Relaxed crystal structures

Ru3Ga2As5 (I-43m), relaxed in r2SCAN+rVV10:
{"group": "I-43m", "cell": {"a": 8.644}, "sites": [["Ru", "12e", 0.3455, 0, 0], ["As", "12d", 0.25, 0.5, 0], ["Ga", "8c", 0.1761, 0.1761, 0.1761], ["As", "8c", 0.8441, 0.8441, 0.8441]]}

GaGe3As4 (P4332), relaxed in r2SCAN+rVV10:
{"group": "P4_332", "cell": {"a": 11.601}, "sites": [["Ga", "8c", -0.0191, -0.0191, -0.0191], ["Ge", "24e", 0.1807, 0.4102, 0.9651], ["As", "8c", 0.3995, 0.3995, 0.3995], ["As", "24e", 0.1619, 0.1179, 0.3743]]}

Ga7As5Se3 (P213), relaxed in r2SCAN+rVV10:
{"group": "P2_13", "cell": {"a": 11.165}, "sites": [["Ga", "4a", 0.6281, 0.6281, 0.6281], ["Ga", "12b", 0.3815, 0.3845, 0.1152], ["Ga", "12b", 0.8719, 0.8764, 0.6274], ["As", "4a", 0.0186, 0.0186, 0.0186], ["As", "4a", 0.5015, 0.5015, 0.5015], ["As", "12b", 0.7512, 0.7464, 0.0044], ["Se", "12b", 0.2455, 0.246, 0.005]]}

Cs3Ga9Al4As10 (Pm-3), relaxed in r2SCAN+rVV10:
{"group": "Pm-3", "cell": {"a": 10.816}, "sites": [["Cs", "6g", 0.2469, 0.5, 0], ["Ga", "6f", 0.2442, 0, 0.5], ["As", "8i", 0.1849, 0.1849, 0.1849], ["Al", "8i", 0.3154, 0.3154, 0.3154], ["Ga", "12j", 0, 0.3045, 0.118], ["As", "12k", 0.5, 0.3825, 0.1947]]}

Cs3Ga13As10 (R-3), relaxed in r2SCAN:
{"group": "R-3", "cell": {"a": 15.309, "c": 18.884}, "sites": [["Cs", "18f", 0.0029, 0.2515, 0.2487], ["Ga", "18f", 0.9375, 0.1792, 0.0619], ["Ga", "18f", 0.8428, 0.9781, 0.3571], ["Ga", "18f", 0.859, 0.0219, 0.1382], ["Ga", "18f", 0.8833, 0.755, 0.4375], ["Ga", "6c", 0, 0, 0.3096], ["As", "6c", 0, 0, 0.1806], ["As", "18f", 0.7488, -0.0016, 0.2497], ["As", "18f", 0.7559, 0.8154, 0.4377], ["As", "18f", 0.1225, 0.2471, 0.0613]]}

Cs3Ga13As10 (P42/mmc), relaxed in r2SCAN:
{"group": "P4_2/mmc", "cell": {"a": 10.851, "c": 10.778}, "sites": [["Cs", "4j", 0.2457, 0, 0], ["Cs", "2f", 0.5, 0.5, 0.25], ["Ga", "2e", 0, 0, 0.25], ["Ga", "8o", 0, 0.1882, 0.118], ["Ga", "8p", 0.5, 0.1177, 0.195], ["Ga", "8q", 0.3104, 0.3832, 0], ["As", "4k", 0.2481, 0.5, 0.5], ["As", "16r", 0.1857, 0.3157, 0.1828]]}

Ga10As13I3 (Pm-3), relaxed in r2SCAN:
{"group": "Pm-3", "cell": {"a": 10.723}, "sites": [["I", "6g", 0.2603, 0.5, 0], ["As", "6f", 0.2517, 0, 0.5], ["Ga", "8i", 0.1908, 0.1908, 0.1908], ["As", "8i", 0.3183, 0.3183, 0.3183], ["As", "12j", 0, 0.3059, 0.1185], ["Ga", "12k", 0.5, 0.3852, 0.1962]]}

Rb3Ga13As10 (Pm-3), relaxed in r2SCAN:
{"group": "Pm-3", "cell": {"a": 10.791}, "sites": [["Rb", "6g", 0.2463, 0.5, 0], ["Ga", "6f", 0.2463, 0, 0.5], ["As", "8i", 0.184, 0.184, 0.184], ["Ga", "8i", 0.3148, 0.3148, 0.3148], ["Ga", "12j", 0, 0.3068, 0.118], ["As", "12k", 0.5, 0.3835, 0.1946]]}
